Relaxed structures: amorphous Co50Fe28B17Ta5

A learned potential made each cell by melting and quenching, and DFT then relaxed it at 0 K.

A cell of the glass, with its volume free (17 B, 50 Co, 28 Fe and 5 Ta atoms), relaxed in r2SCAN:
100
Lattice="10.1891 0 0 0 10.1891 0 0 0 10.1891" pbc="T T T"
Fe 2.21 9.324 0
Fe 5.605 4.007 0.195
Fe 1.447 4.495 0.186
Co 8.382 8.26 0.292
Fe 6.01 9.729 0.648
Co 10.162 10.12 0.648
Co 9.891 6.225 0.76
Co 7.539 1.866 0.85
Fe 3.456 3.065 0.86
Co 6.036 7.138 0.935
Co 3.851 0.639 0.965
Co 8.916 3.909 1.154
Co 3.8 5.624 1.166
B 8.189 10.063 1.321
B 1.735 6.025 1.641
Fe 0.963 7.96 1.551
Co 3.817 8.251 1.712
B 6.575 4.974 1.848
Fe 5.479 1.903 1.914
Ta 1.03 2.572 1.851
B 0.438 4.821 2.035
B 7.329 8.563 1.97
Fe 8.165 6.449 2.437
Ta 1.926 10.133 2.417
Co 9.196 1.272 2.511
B 5.677 8.53 2.533
Co 4.874 4 2.651
Co 9.26 8.854 2.667
Co 7.454 2.934 2.894
Co 2.371 4.49 2.896
Fe 5.231 6.367 2.963
Fe 7.067 0.282 3.163
Fe 4.637 10.187 3.247
Co 3.279 2.105 3.33
Fe 0.342 6.441 3.449
Co 2.778 6.772 3.364
B 3.106 8.698 3.736
Ta 9.663 3.929 3.9
Co 6.842 4.796 3.896
Co 7.101 8.146 3.986
Co 0.881 1.34 4.107
B 9.526 10.161 4.152
B 1.783 3.104 4.293
Co 1.137 8.683 4.317
Fe 4.804 8.015 4.633
Ta 5.532 2.523 4.733
Co 8.589 1.767 4.823
Co 4.372 5.124 4.935
B 6.18 6.448 4.914
Co 9.188 8.185 4.99
Fe 8.324 6.028 5.195
Ta 2.943 0.191 5.304
Fe 1.832 5.027 5.312
Co 5.7 10.128 5.389
B 0.424 6.707 5.616
B 6.357 4.925 5.833
Fe 2.757 7.374 5.79
Fe 7.927 9.991 5.796
Co 3.198 3.053 5.948
Fe 0.535 2.723 6.011
Co 0.193 0.293 6.076
Fe 7.97 3.614 6.204
Co 6.929 7.919 6.354
Co 9.967 4.884 6.518
Co 0.666 8.442 6.739
Co 6.732 1.761 6.837
Fe 5.204 6.426 6.832
Co 4.553 1.325 6.957
Co 4.564 8.707 7.007
Co 5.504 3.814 7.283
Co 3.346 5.076 7.319
Co 9.203 6.916 7.275
Co 2.244 1.283 7.419
Co 8.834 1.425 7.426
Co 1.413 6.354 7.629
Co 7.375 5.511 7.692
B 9.548 3.291 7.759
Fe 2.481 8.91 7.911
Co 8.646 8.993 7.927
B 0.514 1.952 7.971
B 3.499 7.061 7.973
Fe 6.275 9.912 8.005
Fe 1.5 3.787 8.089
Fe 0.374 0.005 8.559
Co 3.696 2.934 8.604
Fe 6.711 7.612 8.775
Co 3.944 0.353 8.91
Co 7.661 3.232 8.865
Co 9.592 4.94 8.924
Co 4.95 5.921 9.116
B 8.772 6.803 9.196
Co 0.32 7.912 9.243
Fe 5.785 1.82 9.304
Co 8.041 0.406 9.434
B 3.368 4.718 9.497
Co 4.462 8.304 9.52
Co 1.851 1.604 9.768
Fe 9.712 2.314 9.774
Co 2.476 6.832 9.85
Fe 7.48 5.507 10.168

A cell of the glass, with its volume free (17 B, 50 Co, 28 Fe and 5 Ta atoms), relaxed in r2SCAN:
100
Lattice="10.1781 0 0 0 10.1781 0 0 0 10.1781" pbc="T T T"
Fe 9.543 1.217 0.136
B 4.78 5.168 0.292
Co 1.001 3.067 0.415
Co 5.412 8.361 0.457
Co 2.938 8.263 0.597
Co 7.415 2.452 0.709
Fe 3.107 4.12 0.801
Co 0.513 8.057 1.138
Co 6.487 6.179 1.198
Co 7.822 8.316 1.157
Co 4.091 0.167 1.42
B 10.095 4.496 1.422
B 5.88 1.386 1.55
Fe 7.992 4.437 1.561
Co 9.225 6.402 1.609
Fe 4.111 6.519 1.704
Fe 5.528 4.085 1.895
B 6.095 9.637 1.873
Co 7.759 0.602 2.021
Fe 1.771 1.113 1.964
Ta 1.572 5.996 2.145
Fe 9.901 9.99 2.172
Fe 3.981 2.342 2.267
Fe 9.514 2.357 2.325
B 6.146 7.732 2.349
Co 1.395 3.46 2.68
B 9.122 8.137 2.774
Co 2.07 8.778 2.852
Co 7.059 2.697 3.121
Co 4.577 8.587 3.141
Co 3.473 4.627 3.345
Co 9.356 4.71 3.421
Fe 7.732 6.655 3.442
Co 5.618 0.779 3.54
Co 7.261 9.017 3.541
Co 5.44 5.997 3.559
B 7.148 4.646 3.766
Co 3.296 0.27 3.978
Co 0.203 7.082 4.047
Co 0.94 0.89 4.18
Co 8.393 1.124 4.281
Fe 2.732 2.529 4.339
Fe 5.29 3.518 4.453
Ta 3.147 6.992 4.589
Fe 9.52 9.294 4.551
Fe 1.472 4.958 4.683
Fe 10.066 2.946 4.801
B 6.474 1.811 5.213
Co 5.751 7.639 5.24
Fe 1.592 8.836 5.339
Co 7.764 3.429 5.369
Co 8.087 7.753 5.512
Co 6.438 9.883 5.568
Co 4.452 1.574 5.685
Co 6.336 5.382 5.674
Ta 9.216 5.543 5.786
Co 4.159 9.225 5.876
B 10.069 7.87 6.113
Co 10.062 0.837 6.267
Ta 3.497 4.48 6.282
Co 2.354 0.534 6.386
Co 1.669 2.7 6.355
Co 7.88 1.368 6.644
B 0.977 4.585 6.676
Fe 5.917 3.169 7.081
Fe 4.351 6.796 7.113
Co 9.595 3.221 7.192
Fe 1.469 6.617 7.164
Fe 8.116 9.226 7.306
Co 7.022 6.879 7.388
Co 5.685 0.872 7.569
B 5.706 5.173 7.59
Co 7.808 4.703 7.718
Co 0.506 9.286 7.652
Co 2.763 8.547 7.825
Co 3.564 2.134 7.85
Fe 9.343 7.134 7.941
Co 5.692 8.724 7.888
B 10.014 5.086 8.023
B 9.092 0.619 8.299
B 2.403 0.382 8.359
Fe 0.783 1.71 8.419
Fe 7.731 2.379 8.622
Fe 1.752 4.076 8.551
Co 4.242 4.283 8.727
B 4.187 8.005 9.059
Fe 5.592 6.489 9.215
B 1.118 7.839 9.199
B 7.341 8.032 9.171
Co 4.173 10.105 9.211
Fe 2.908 6.267 9.407
Fe 9.318 8.933 9.586
Ta 6.925 0.131 9.749
Co 9.222 3.899 9.676
Co 6.515 4.294 9.658
Co 8.139 6.19 9.684
Co 5.184 2.211 9.849
Co 0.534 5.906 9.826
Fe 2.815 1.785 10.027
Co 1.466 9.869 9.98

A cell of the glass, with its volume free (17 B, 50 Co, 28 Fe and 5 Ta atoms), relaxed in r2SCAN:
100
Lattice="10.193 0 0 0 10.193 0 0 0 10.193" pbc="T T T"
Co 7.444 3.695 0.204
Fe 6.035 1.244 0.421
Fe 9.109 7.922 0.356
Fe 4.358 7.432 0.623
Fe 8.55 1.62 0.691
Co 1.942 6.303 0.715
Co 9.974 4.173 0.837
Co 5.779 5.459 0.832
B 0.922 8.268 1.085
Co 8.134 5.748 1.275
Fe 4.967 3.366 1.439
Co 3.467 1.434 1.536
Ta 2.174 3.751 1.692
Co 4.642 9.416 1.704
Fe 7.062 9.419 1.723
Fe 1.624 10.162 1.793
B 6.886 2.501 1.902
Co 9.456 9.551 1.979
Co 0.101 2.027 2.087
Co 3.782 5.7 2.145
B 8.202 7.525 2.147
B 6.799 4.42 2.218
Co 0.009 6.821 2.335
Co 6.232 7.252 2.374
Co 2.475 7.868 2.48
Co 8.478 3.444 2.552
Co 5.588 1.201 2.838
B 1.769 5.821 2.81
Co 8.061 1.092 3.083
Fe 0.109 4.484 3.364
B 0.223 0.563 3.471
Co 1.879 1.79 3.502
Fe 3.975 2.804 3.635
Co 5.402 5.226 3.715
Co 8.094 5.684 3.693
Co 0.771 8.871 3.785
Fe 4.455 7.727 3.893
Co 8.691 8.06 3.939
Ta 3.482 10.148 3.89
Fe 6.499 3.079 3.974
Co 6.23 9.435 3.99
Co 3.113 5.789 4.383
B 8.442 3.814 4.574
Fe 10.001 2.34 4.661
Fe 0.69 6.477 4.658
Co 1.879 3.882 4.786
Co 9.029 0.166 4.943
Fe 6.552 7.139 4.918
Co 1.316 0.2 5.544
B 7.063 0.32 5.529
Co 5.318 1.27 5.475
Co 2.398 7.923 5.546
Co 4.388 3.912 5.619
B 7.848 8.811 5.572
Co 2.836 1.866 5.674
Fe 6.724 4.773 5.722
Fe 7.777 2.266 5.997
Fe 10.001 8.517 5.962
Fe 8.543 6.555 6.093
Co 4.544 6.794 6.212
Ta 9.897 4.354 6.389
Co 6.053 8.925 6.425
Co 2.5 5.296 6.636
B 5.932 2.891 6.894
Ta 3.679 9.701 6.873
Fe 10.092 1.402 7.081
Co 0.658 6.602 7.156
Fe 1.659 3.012 7.336
Fe 8.258 10.137 7.299
Co 4.127 2.224 7.518
Fe 4.985 4.916 7.649
Co 6.69 6.706 7.606
Co 1.266 8.884 7.651
Fe 7.457 4.157 7.783
Co 5.97 0.545 7.967
Co 2.066 0.829 8.14
B 3.207 4.04 8.147
Fe 8.841 8.035 8.098
B 6.838 8.768 8.328
Fe 2.969 6.891 8.374
Co 7.575 2.009 8.549
Co 4.909 8.294 8.522
Fe 9.575 3.216 8.773
B 9.286 1.089 8.972
Co 1.342 4.776 9.008
Ta 9.008 5.714 9.048
B 5.186 6.4 9.129
Co 5.459 3.151 9.188
B 6.645 5.374 9.253
Co 0.777 7.361 9.348
Co 4.188 0.39 9.451
Co 3.077 2.661 9.687
Fe 0.343 9.826 9.716
Co 7.914 9.868 9.701
Fe 3.713 4.995 9.92
B 5.852 9.373 9.944
Co 6.851 7.477 9.998
Co 2.628 8.85 10.007
B 2.323 0.694 10.147
Co 0.824 2.066 10.072

A cell of the glass, with its volume free (17 B, 50 Co, 28 Fe and 5 Ta atoms), relaxed in r2SCAN:
100
Lattice="10.1937 0 0 0 10.1937 0 0 0 10.1937" pbc="T T T"
Co 1.428 5.224 0.098
Co 3.209 7.264 0.116
B 3.281 9.417 0.065
Co 3.708 4.749 0.286
Co 1.278 9.125 0.326
Co 6.058 3.817 0.437
Co 0.339 1.26 0.57
Co 5.985 1.426 0.657
Fe 9.917 3.606 0.664
Co 5.538 6.234 0.732
Ta 7.35 7.804 0.689
Co 2.081 3.007 0.893
B 1.22 7.082 0.864
B 9.763 7.783 0.891
Co 5.127 9.199 0.928
Fe 9.156 9.732 1.337
Fe 7.877 4.999 1.398
B 7.009 10.069 1.456
Fe 2.868 0.851 1.585
Fe 8.125 2.031 1.735
B 4.955 4.815 2.007
Co 4.365 2.739 2.074
Co 3.026 8.704 2.068
B 0.93 10.129 2.062
Co 10.082 5.975 2.172
B 1.175 4.262 2.29
B 3.019 4.265 2.286
Co 2.341 6.123 2.269
Co 4.513 7.044 2.462
Co 0.798 8.169 2.564
Fe 0.404 1.895 2.867
Co 6.547 3.47 2.883
B 7.898 10.045 2.948
Fe 8.476 7.73 2.97
Co 6.162 8.664 3.027
Fe 5.975 0.875 3.099
Co 9.355 3.885 3.095
Fe 6.583 6.025 3.171
B 3.824 1.113 3.428
Co 2.446 2.761 3.579
B 8.678 5.786 3.758
Fe 9.821 9.752 3.797
Fe 2.039 10.161 3.758
Co 4.311 4.854 3.91
Co 8.331 1.69 4.1
Fe 1.702 4.971 4.338
Ta 2.682 7.538 4.366
Co 4.874 2.445 4.496
Co 5.22 7.234 4.734
Co 10.071 7.373 4.727
Co 7.671 4.223 4.793
B 9.534 3.089 4.93
Fe 4.611 9.768 4.904
B 6.046 5.498 5.223
Ta 7.511 9.423 5.152
Co 2.961 1.243 5.329
Co 7.699 6.831 5.401
Fe 9.797 5.129 5.543
Ta 0.025 0.953 5.815
Fe 6.663 1.639 5.792
Co 3.238 3.486 5.959
Co 3.66 5.729 5.988
Co 1.809 9.321 6.044
Co 0.948 3.163 6.154
Co 5.649 3.842 6.166
B 5.913 8.153 6.275
B 1.843 4.947 6.556
Co 1.387 6.902 6.572
Co 9.654 8.739 6.569
Co 3.913 8.074 6.652
Fe 8.571 2.841 6.881
B 3.663 10.136 6.897
Fe 7.573 5.054 7.041
Fe 4.501 1.924 7.149
Co 5.572 6.345 7.131
Co 5.762 9.938 7.161
Co 2.165 1.285 7.387
Co 8.209 0.378 7.464
Co 9.13 6.729 7.542
Fe 7.337 8.124 7.771
Ta 0.145 4.733 8.142
Fe 2.917 6.054 8.212
Fe 5.035 4.226 8.322
Fe 2.619 8.917 8.338
Fe 0.426 10.082 8.34
Co 6.439 2.001 8.446
Fe 2.5 3.56 8.36
Co 0.185 2.266 8.481
Fe 0.851 7.377 8.901
Co 5.137 8.069 8.928
Co 4.509 0.277 9.052
Co 6.94 5.909 9.108
B 4.779 6.115 9.143
Fe 7.984 3.762 9.243
Co 9.085 8.721 9.24
Co 6.848 9.869 9.442
Co 2.26 1.066 9.556
Fe 8.511 1.357 9.59
Fe 4.153 2.454 9.804
Co 9.234 6.134 9.988
